Relaxed structures: I4/m Hf5Te4(110) on F-43m AlP(110)

3 cells of Hf5Te4(110) on 4 of AlP(110), with [1-13] along [1-1-1]; the film is strained by +2.5% and −3.5% in the plane and +0.8% along its normal. The learned potential PET-MAD placed the film on the substrate, for up to three pairs of terminations. DFT then relaxed up to 6 Å on each side of the interface, with the rest of the substrate held and the rest of the film rigid, and the same atoms of each slab alone.

The interface (40 Al, 30 Hf, 40 P and 24 Te atoms), relaxed in r2SCAN+rVV10:
134
Lattice="7.7267 5.4636 0 -7.7267 5.4636 0 0 0 46.08" pbc="T T F"
P -0.005 1.223 6.715
P -3.868 6.686 6.715
P -0.005 6.686 6.715
P 3.858 6.686 6.715
Al -1.936 2.326 7.323
Al 1.927 2.326 7.323
Al -1.936 7.79 7.323
Al 1.927 7.79 7.323
Al -0.001 0.003 8.737
Al -3.864 5.467 8.737
Al -0.001 5.466 8.737
Al 3.862 5.466 8.737
P -5.797 4.099 8.832
P -1.934 4.099 8.832
P 1.93 4.099 8.832
P 5.793 4.099 8.832
P 0 1.342 10.73
P -3.863 6.806 10.73
P 0 6.806 10.73
P 3.863 6.806 10.73
Al -1.93 2.717 10.769
Al 1.933 2.717 10.769
Al -1.93 8.181 10.769
Al 1.933 8.181 10.769
Al 0 0 12.677
P -5.795 4.098 12.677
P -1.932 4.098 12.677
P 1.932 4.098 12.677
P 5.795 4.098 12.677
Al -3.863 5.464 12.677
Al 0 5.464 12.677
Al 3.863 5.464 12.677
P 0 1.366 14.609
Al -1.932 2.732 14.609
Al 1.932 2.732 14.609
P -3.863 6.83 14.609
P 0 6.83 14.609
P 3.863 6.83 14.609
Al -1.932 8.195 14.609
Al 1.932 8.195 14.609
Al 0 0 16.54
P -5.795 4.098 16.54
P -1.932 4.098 16.54
P 1.932 4.098 16.54
P 5.795 4.098 16.54
Al -3.863 5.464 16.54
Al 0 5.464 16.54
Al 3.863 5.464 16.54
P 0 1.366 18.472
Al -1.932 2.732 18.472
Al 1.932 2.732 18.472
P -3.863 6.83 18.472
P 0 6.83 18.472
P 3.863 6.83 18.472
Al -1.932 8.195 18.472
Al 1.932 8.195 18.472
P -1.924 4.081 20.424
P 1.913 4.086 20.396
Al 3.85 5.446 20.402
Al -3.856 5.45 20.39
Al -0.004 5.474 20.412
P -1.929 9.555 20.428
P 1.937 9.55 20.401
Al 0.006 10.919 20.402
Al -1.954 2.635 22.312
P 3.852 6.768 22.349
P -3.861 6.874 22.302
P 0.002 1.324 22.368
Al 1.919 2.76 22.363
P 0.002 6.866 22.36
Al -1.939 8.228 22.398
Al 1.975 8.206 22.357
Al -3.896 5.245 23.941
Al 0.094 5.191 23.994
Al 0.004 10.675 24.128
P -1.947 4.009 24.241
P 1.993 3.954 24.33
Al 3.815 5.458 24.35
P 1.977 9.438 24.346
P -1.975 9.367 24.503
Hf 5.638 5.809 26.575
Te 0.095 2.298 26.723
Te 0.265 6.112 26.712
Hf -1.994 4.328 26.801
Hf -2.006 7.941 26.789
Te 0.289 9.698 27
Te -4.143 6.083 27.421
Te 3.685 7.83 27.399
Te 3.518 4.197 27.505
Hf 0.972 4.189 28.816
Hf -6.682 6.139 28.914
Hf 1.097 7.808 28.892
Hf -1.546 2.408 29.286
Hf -1.53 6.068 29.282
Hf -1.559 9.673 29.314
Hf -4.017 4.217 29.686
Hf 3.681 6.066 29.692
Hf -4.078 7.851 29.741
Te 1.082 2.429 31.131
Te 1.086 6.015 31.086
Te 1.089 9.688 31.077
Hf -1.063 4.225 31.75
Hf 6.664 6.046 31.75
Hf -1.063 7.867 31.75
Te -3.322 2.398 31.836
Te 4.404 4.219 31.836
Te -3.322 6.041 31.836
Te 0.295 0.585 34.315
Te 0.295 4.227 34.315
Te 0.295 7.869 34.315
Hf -1.965 2.405 34.406
Hf 5.761 4.226 34.406
Hf -1.965 6.048 34.406
Te -4.101 4.238 35.103
Te 3.625 6.059 35.103
Te -4.101 7.88 35.103
Hf 1.026 2.408 36.447
Hf 1.025 6.05 36.447
Hf 1.026 9.692 36.447
Hf -1.513 4.229 36.807
Hf 6.214 6.05 36.807
Hf -1.513 7.871 36.807
Hf 3.678 4.232 37.351
Hf -4.049 6.054 37.351
Hf 3.678 7.875 37.351
Te 1.146 4.23 38.733
Te -6.581 6.051 38.733
Te 1.146 7.872 38.733
Hf -1.032 2.41 39.023
Hf -1.032 6.053 39.023
Hf -1.032 9.695 39.023
Te -3.208 4.232 39.448
Te 4.519 6.053 39.448
Te -3.208 7.874 39.448

The strained slab of I4/m Hf5Te4(110) alone (30 Hf and 24 Te atoms), relaxed in r2SCAN+rVV10:
54
Lattice="7.7267 5.4636 0 -7.7267 5.4636 0 0 0 25.92" pbc="T T F"
Te 0.2 2.32 6.592
Te 0.2 5.962 6.592
Te 0.2 9.605 6.592
Hf -1.98 4.141 7.003
Hf 5.747 5.962 7.003
Hf -1.98 7.784 7.003
Te 3.575 4.141 7.339
Te -4.151 5.962 7.339
Te 3.575 7.783 7.339
Hf 1.037 4.142 8.698
Hf -6.689 5.963 8.698
Hf 1.037 7.784 8.698
Hf -1.53 2.321 9.227
Hf -1.53 5.963 9.227
Hf -1.53 9.605 9.227
Hf -4.094 4.14 9.608
Hf 3.633 5.962 9.608
Hf -4.094 7.783 9.608
Te 1.052 2.321 10.936
Te 1.052 5.963 10.936
Te 1.052 9.606 10.936
Hf -1.086 4.143 11.638
Hf 6.64 5.965 11.638
Hf -1.086 7.786 11.638
Te 4.381 4.138 11.723
Te -3.346 5.959 11.723
Te 4.381 7.78 11.723
Te 0.271 0.503 14.203
Te 0.271 4.145 14.203
Te 0.271 7.788 14.203
Hf -1.989 2.324 14.294
Hf 5.738 4.145 14.294
Hf -1.989 5.966 14.294
Te -4.125 4.156 14.991
Te 3.602 5.977 14.991
Te -4.125 7.798 14.991
Hf 1.002 2.326 16.335
Hf 1.002 5.969 16.335
Hf 1.002 9.611 16.335
Hf -1.536 4.147 16.695
Hf 6.19 5.968 16.695
Hf -1.536 7.79 16.695
Hf 3.654 4.151 17.239
Hf -4.072 5.972 17.239
Hf 3.654 7.793 17.239
Te 1.122 4.149 18.621
Te -6.604 5.97 18.621
Te 1.122 7.791 18.621
Hf -1.056 2.329 18.911
Hf -1.056 5.971 18.911
Hf -1.056 9.613 18.911
Te -3.232 4.15 19.336
Te 4.495 5.971 19.336
Te -3.232 7.793 19.336
